Relaxed structures from a DFT study of an O vacancy near the interface of Al2O3 on cation-terminated In0.5Ga0.5As(001)

They can include metastable forms and reference structures, such as a clean host or a free molecule. Learned potentials proposed many of the starting structures, and made any amorphous part.

A periodic cell (Al116As96Ga56H4In56O195, charge +1, net moment 1 μB), relaxed in HSE06:
523
Lattice="11.849 11.7451 0 -11.849 11.7451 0 0.4268 0.5867 31.418" pbc="T T T"
In -5.33 17.416 0.038
Ga -2.753 3.144 0.127
O -3.98 10.56 0.071
O 7.891 10.587 0.138
In -11.358 11.836 0.054
In 0.502 11.838 0.105
Ga -2.774 14.871 0.072
Ga 2.668 3.332 0.246
Ga 2.687 15.031 0.242
In -0.438 6.646 0.29
In -0.45 18.351 0.27
In -5.711 11.76 0.433
In 6.156 11.795 0.471
Ga -8.903 9.118 0.74
Ga 2.931 9.171 0.893
Ga -2.906 9.27 0.859
Ga 8.985 9.27 0.856
As 4.4 4.76 1.522
As 4.401 16.465 1.521
As -4.212 13.528 1.63
As -1.578 4.73 1.667
As -4.336 7.438 1.728
As 7.664 13.541 1.676
As -1.591 16.443 1.651
As 1.549 7.471 1.847
As -10.155 13.403 1.81
As 1.704 13.406 1.843
As -4.296 19.208 1.772
As 1.568 19.2 1.775
As -1.309 10.764 1.879
As 10.575 10.765 1.883
As -7.423 10.579 1.957
As 4.453 10.634 2.034
In 0.068 3.213 3.112
In -5.914 15.005 3.061
In 0.056 14.961 3.113
In 5.949 15.002 3.087
Ga -2.96 6.074 3.25
Ga 3.118 6.082 3.208
Ga -2.832 12.106 3.225
Ga 9.05 12.096 3.237
Ga 3.111 17.826 3.182
In -5.848 8.949 3.271
In 6.023 8.96 3.3
In 0.087 9.118 3.325
Ga -2.94 17.808 3.261
In 0.12 20.843 3.294
Ga -8.829 12.068 3.369
Ga 3.027 12.091 3.422
As 1.701 4.622 4.633
As -4.212 10.523 4.617
As 7.659 10.532 4.636
As 1.7 16.372 4.625
As -1.514 1.842 4.712
As -4.313 4.623 4.698
As -7.5 7.586 4.727
As -1.545 7.577 4.677
As 4.355 7.597 4.74
As -7.373 13.529 4.693
As -1.529 13.582 4.704
As 4.483 13.551 4.73
As -4.317 16.355 4.687
As -1.516 19.316 4.67
As -10.144 10.53 4.783
As 1.694 10.541 4.801
In 0.065 0.305 6.149
In 0.109 6.122 6.108
Ga -2.883 9.074 6.144
Ga 8.988 9.068 6.142
In -5.802 11.988 6.122
In 6.059 11.99 6.133
In 0.118 17.866 6.115
Ga -2.904 3.224 6.196
Ga 3.057 3.203 6.158
In -5.857 6.133 6.166
In 5.997 6.127 6.163
Ga -8.802 9.075 6.237
Ga 3.043 9.078 6.244
In 0.05 12.059 6.158
Ga -2.912 14.965 6.193
Ga 3.053 14.968 6.17
As 1.685 1.742 7.626
As -1.501 4.692 7.619
As 4.405 4.67 7.637
As -4.258 7.62 7.619
As 1.659 7.588 7.644
As 7.601 7.616 7.612
As -7.405 10.559 7.637
As -1.526 10.552 7.612
As 4.444 10.563 7.639
As 10.336 10.552 7.611
As -4.248 13.459 7.642
As 1.679 13.496 7.627
As 7.608 13.466 7.647
As -1.502 16.432 7.614
As 4.404 16.426 7.647
As 1.667 19.335 7.646
In 0.081 3.207 9.095
Ga 3.044 6.133 9.102
Ga -2.867 6.16 9.081
In -5.841 9.078 9.116
In 0.058 9.079 9.085
In 6.014 9.076 9.107
Ga -8.796 12.02 9.095
Ga -2.874 12.002 9.111
Ga 3.051 12.026 9.092
Ga 8.983 12.003 9.109
In -5.841 14.948 9.098
In 0.077 14.955 9.1
In 6.01 14.953 9.098
Ga -2.864 17.902 9.079
Ga 3.046 17.884 9.111
In 0.064 20.824 9.087
As -4.232 4.695 10.549
As -10.19 10.551 10.545
As 1.658 10.553 10.539
As -4.23 16.436 10.547
As 1.66 4.696 10.566
As -1.507 7.601 10.577
As 4.424 7.585 10.567
As -4.237 10.532 10.581
As 7.615 10.533 10.574
As -7.437 13.491 10.569
As -1.5 13.472 10.576
As 4.411 13.496 10.566
As 10.351 13.474 10.576
As 1.659 16.444 10.567
As -1.505 19.345 10.575
As 4.424 19.33 10.577
Ga -2.859 3.237 12.014
Ga 3.03 3.23 12.005
Ga -2.887 9.044 12.043
Ga 8.964 9.046 12.037
Ga 3.008 9.053 11.973
In -5.803 12.049 12.025
In 6.048 12.053 12.017
Ga -2.858 14.979 12.015
Ga 3.034 14.98 12.005
Ga 3.005 20.793 11.979
In -5.799 6.149 12.069
In 6.048 6.149 12.061
In 0.091 6.154 12.078
In 0.092 12.005 12.065
In 11.939 12.004 12.065
In 0.093 17.901 12.079
As -7.452 10.516 13.364
As 4.399 10.526 13.361
As 1.652 1.815 13.489
As -1.487 4.657 13.544
As 4.421 4.665 13.482
As 1.668 7.649 13.549
As -1.527 10.501 13.499
As 10.318 10.502 13.499
As -4.221 13.554 13.489
As 1.657 13.563 13.486
As 7.624 13.559 13.487
As -1.484 16.401 13.54
As 4.421 16.411 13.489
As -4.198 7.584 13.583
As -4.198 19.33 13.574
As 1.667 19.391 13.555
Ga -8.777 12.018 14.767
Ga 3.082 12.031 14.772
Ga 3.06 6.126 14.936
In -5.866 9.139 14.888
In 5.991 9.148 14.878
Ga -2.858 12.042 14.9
Ga 8.987 12.048 14.898
Ga 3.06 17.871 14.946
In -5.873 14.95 14.993
In 5.98 14.956 15
In 0.082 3.229 15.089
Ga -2.824 6.074 15.077
In -0.031 9.011 15.052
In 0.091 14.979 15.086
Ga -2.827 17.815 15.067
In -0.036 20.755 15.052
As -10.252 10.708 16.227
As 1.604 10.717 16.223
As -4.404 10.767 16.306
As 7.444 10.776 16.307
As -7.33 13.232 16.33
As 4.512 7.576 16.37
As 4.52 13.248 16.351
As 4.507 19.317 16.389
As 1.769 4.704 16.485
As -1.472 13.36 16.486
As 10.365 13.36 16.493
As -4.208 16.292 16.523
As 7.639 16.302 16.538
As 1.767 16.455 16.498
As -1.447 7.456 16.675
As -1.461 19.201 16.668
Ga 2.917 9.067 17.405
Ga 2.897 20.798 17.419
Ga -3.093 9.113 17.488
Ga 8.753 9.12 17.489
Ga -8.769 14.656 17.636
Ga 3.093 14.682 17.663
In -5.439 6.45 17.822
In -5.431 18.198 17.79
In 0.411 0.511 18.007
In 0.436 12.284 18.002
Ga -2.977 14.58 18.002
Ga 8.863 14.585 18.011
O 1.562 8.005 18.163
O 1.53 19.743 18.163
In 0.508 6.202 18.286
In -5.759 12.148 18.275
In 6.094 12.154 18.284
In 0.476 17.947 18.288
O -4.459 8.162 18.4
O 7.38 8.168 18.387
O 1.632 2.123 18.591
O 1.656 13.882 18.623
O -3.994 13.246 18.923
O 7.829 13.274 18.948
H -2.22 3.718 19.043
O -7.498 15.074 18.951
O 4.344 15.117 18.998
H -2.213 15.463 19.031
O -9.011 10.005 19.1
O 2.858 10.034 19.091
O -3.079 10.169 19.107
O 8.761 10.168 19.114
O 3.412 6.023 19.513
Al 1.404 9.002 19.585
O -7.492 12.446 19.599
O 4.377 12.476 19.633
O 3.41 17.823 19.596
Al 1.373 20.718 19.601
Al -4.61 9.311 19.748
O -6.099 10.265 19.679
O 5.756 10.273 19.681
O 0.768 4.631 19.752
Al 4.611 4.833 19.79
O -0.29 9.349 19.84
Al 7.239 9.302 19.752
O 0.751 16.388 19.755
Al 4.592 16.62 19.845
O -5.752 17.573 19.782
O 6.092 17.595 19.828
O -0.316 21.108 19.85
O -0.166 11.771 19.917
O 11.64 11.79 19.928
Al 1.185 2.963 20.073
Al -1.62 10.635 20.099
Al 10.203 10.648 20.12
Al -7.791 10.791 20.147
Al 4.075 10.811 20.15
Al 1.2 14.734 20.098
O -0.029 6.957 20.457
O -0.046 18.723 20.454
Al -7.444 13.987 20.577
Al 4.397 14.031 20.608
Al -3.798 13.224 20.737
O -0.356 2.52 20.821
Al 8.029 13.259 20.762
O -0.337 14.25 20.831
O -5.541 13.938 20.903
O 6.298 14.009 20.949
Al 3.144 6.824 20.985
O 2.31 8.332 20.95
O 2.273 20.08 20.98
O 2.639 2.939 21.089
O -2.229 12.233 21.096
O 9.58 12.257 21.112
O 2.64 14.74 21.133
Al 3.142 18.598 21.091
Al 0.514 5.52 21.23
O -4.634 8.23 21.203
O 7.223 8.209 21.186
Al 0.499 17.287 21.23
Al 6.242 6.705 21.348
Al -0.792 8.338 21.317
Al -0.821 20.098 21.329
Al -5.645 6.744 21.389
O -2.215 9.511 21.362
O -7.048 15.764 21.378
O 4.787 15.829 21.448
O -2.24 21.285 21.397
O -3.24 14.832 21.503
O 8.594 14.877 21.529
Al -0.366 12.578 21.584
Al 11.44 12.601 21.604
O -8.647 10.638 21.795
O 3.217 10.644 21.808
Al -1.517 3.302 21.943
O -4.446 11.933 21.922
O 7.362 11.979 21.941
Al -1.51 15.033 21.944
Al -5.108 15.418 21.911
Al 6.754 15.481 21.95
O 2.173 5.675 21.987
O 4.597 6.938 21.978
O 2.131 17.431 22.018
O 4.597 18.751 22.067
O -0.833 4.921 22.219
O -7.506 12.931 22.177
O 4.335 12.985 22.192
O -0.846 16.661 22.208
O -4.87 17.172 22.342
Al 3.12 4.087 22.429
Al -3.323 8.562 22.437
O -10.585 12.692 22.367
O 1.286 12.703 22.378
O 6.987 17.242 22.393
O -1.899 7.407 22.495
O 0.374 9.035 22.519
Al 2.189 9.261 22.466
Al 3.126 15.918 22.483
O -1.926 19.137 22.468
Al -3.328 20.3 22.482
O 0.335 20.814 22.529
Al 2.15 21.03 22.473
Al -5.823 12.819 22.598
Al 6.012 12.887 22.628
Al -2.804 11.519 22.777
Al 8.989 11.522 22.803
Al -8.965 12.121 22.815
Al 2.906 12.141 22.804
O -0.923 11.44 22.989
O 10.864 11.475 23.011
O -0.813 2.351 23.261
O -0.788 14.123 23.286
O -5.285 14.412 23.356
O 6.537 14.497 23.415
Al -1.48 6.027 23.482
Al -1.517 17.766 23.465
O 1.65 3.747 23.59
O 2.928 8.117 23.626
O -3.219 9.97 23.618
O 8.566 9.971 23.648
O 4.195 4.775 23.686
O 1.704 15.513 23.671
O 2.837 19.914 23.679
Al 1.058 2.07 23.774
Al 3.842 6.573 23.763
Al -0.025 10.204 23.796
Al 1.071 13.835 23.789
O 4.228 16.648 23.777
O -4.218 19.424 23.823
Al -0.064 21.994 23.795
O -4.103 7.732 23.896
O -2.931 12.907 23.942
O 8.858 12.934 23.964
Al -4.477 17.71 24.012
Al 3.881 18.473 24.016
O 1.759 22.173 24.028
Al -4.42 6.024 24.052
O 1.784 10.31 24.083
O -2.81 5.166 24.24
O -2.835 16.902 24.233
O -9.027 13.077 24.343
O -0.005 6.34 24.43
O -5.591 12.152 24.38
O 6.191 12.228 24.385
O 2.82 12.989 24.373
O -0.07 18.101 24.44
Al -4.447 13.492 24.572
Al 7.358 13.529 24.63
Al 1.258 5.082 24.717
O 5.276 6.801 24.756
Al 1.24 16.891 24.762
Al 10.348 13.435 24.897
Al -1.496 13.466 24.917
Al -3.115 8.841 24.989
O 5.19 19.035 24.97
Al 8.2 8.943 25.08
Al 2.441 8.979 25.089
Al 2.363 20.871 25.092
O 0.272 1.452 25.224
O 2.675 5.949 25.25
O -0.913 9.513 25.19
O 0.276 13.217 25.239
Al 5.133 16.21 25.212
O -5.01 16.565 25.241
O 6.848 16.607 25.233
O -0.828 21.318 25.225
Al -6.785 16.524 25.256
O 2.644 17.759 25.341
O 6.376 9.542 25.367
O -2.183 7.419 25.558
O -2.359 19.313 25.552
Al -3.242 4.139 25.715
Al -0.325 7.682 25.721
Al -3.288 15.894 25.729
Al -0.45 19.514 25.677
O -1.56 3.364 25.794
Al 6.112 11.218 25.844
O -1.581 15.115 25.833
Al 5.416 8.166 25.884
Al -5.767 11.28 25.918
Al 3.722 13.119 25.891
Al -8.16 13.334 25.868
O 4.716 14.639 25.94
O -3.979 14.26 26.026
O -7.235 14.891 25.989
O 7.864 14.294 26.084
O 1.272 8.345 26.213
O 3.751 8.755 26.22
O 1.222 20.074 26.165
O 1.084 4.312 26.307
O -8.264 9.147 26.309
O 9.778 12.25 26.265
O -2.081 12.26 26.294
O 1.083 16.073 26.338
Al -6.612 8.343 26.394
O 4.595 11.725 26.547
O -3.252 9.653 26.555
O -7.213 12.011 26.566
O 8.602 9.714 26.676
Al -1.536 10.549 26.691
Al 10.303 10.513 26.694
Al 0.758 1.063 26.839
Al 0.772 12.79 26.833
O 4.629 16.979 26.831
O 4.549 5.447 26.941
Al 2.651 5.142 27.01
O -5.083 7.387 27.033
O 0.265 11.163 27.024
Al 2.683 16.883 27.042
Al -0.372 3.68 27.101
O -0.601 6.524 27.095
Al -2.357 6.582 27.102
O 6.567 7.531 27.108
O 2.428 13.197 27.132
O -9.449 13.305 27.115
Al -0.372 15.414 27.108
O -0.683 18.32 27.051
Al -2.446 18.406 27.058
O 0.266 22.934 27.066
O 6.973 12.063 27.181
O -3.053 5.004 27.279
O -4.856 12.066 27.267
O -3.129 16.814 27.26
Al 8.497 12.997 27.362
Al -3.365 13.084 27.389
Al 2.511 19.914 27.508
Al 2.652 8.121 27.614
Al 4.9 15.323 27.712
Al -6.99 15.504 27.759
O -0.271 2.084 27.872
Al -4.153 8.755 27.899
O -0.264 13.802 27.878
O 1.975 6.486 27.988
Al 7.64 8.867 28.022
Al 5.773 17.942 27.96
O 1.964 18.245 28.024
O 4.3 19.3 27.979
O -5.859 9.502 28.056
O 3.108 3.87 28.22
Al 5.603 6.408 28.17
O -1.048 9.499 28.192
O 3.164 15.542 28.192
O -1.029 21.218 28.213
Al -6.435 12.268 28.342
O 6.059 9.797 28.444
Al 5.445 12.02 28.367
O 6.356 16.249 28.405
Al 0.288 17.958 28.45
Al 0.345 6.206 28.515
O -2.896 7.451 28.459
O 4.191 7.63 28.455
O 4.932 13.77 28.462
O -6.918 13.956 28.54
O 8.901 14.368 28.547
O -3.2 14.454 28.54
O -5.598 16.452 28.517
O -2.977 19.23 28.451
Al 0.395 10.398 28.585
Al 0.344 22.194 28.634
O -0.053 4.502 28.708
O 1.975 9.528 28.69
Al 8.082 15.9 28.731
Al -3.87 16.028 28.737
O -0.056 16.242 28.698
O 1.93 21.283 28.676
O 9.258 12.027 28.809
Al 3.113 13.663 28.767
Al -8.769 13.773 28.753
O -2.567 12.108 28.852
O -8.123 11.957 29.094
Al -6.667 8.467 29.246
O 3.726 11.87 29.16
Al 10.537 13.202 29.216
Al -1.163 13.087 29.264
Al -1.85 8.505 29.445
O -3.487 9.516 29.379
Al 5.229 8.636 29.455
O 8.43 9.503 29.516
Al -1.856 20.225 29.452
O -5.77 6.995 29.657
O -0.342 7.25 29.685
Al -8.798 10.504 29.666
Al -3.765 11.176 29.733
O -0.018 11.729 29.718
O 11.747 11.804 29.728
O -0.412 18.928 29.675
O 6.219 7.194 29.772
Al 3.022 10.463 29.795
Al 8.098 11.162 29.799
O -5.378 11.927 29.802
O 6.553 12.042 29.846
O 1.733 2.149 29.923
O 1.737 13.857 29.912
Al 0.664 15.269 30.031
Al 0.642 3.536 30.053
O -3.53 4.724 30.434
O -7.656 9.322 30.39
O -3.533 16.535 30.453
O -0.962 2.7 30.579
O 4.198 9.402 30.618
O -0.944 14.406 30.55
H -7.714 15.03 30.687
H 4.151 14.955 30.689
O 1.49 4.662 31.084
O 1.521 16.369 31.074
O -1.454 8.815 31.157
O -9.646 10.786 31.176
O -1.401 20.547 31.173
O 2.145 10.76 31.28
In -4.953 6.197 31.399
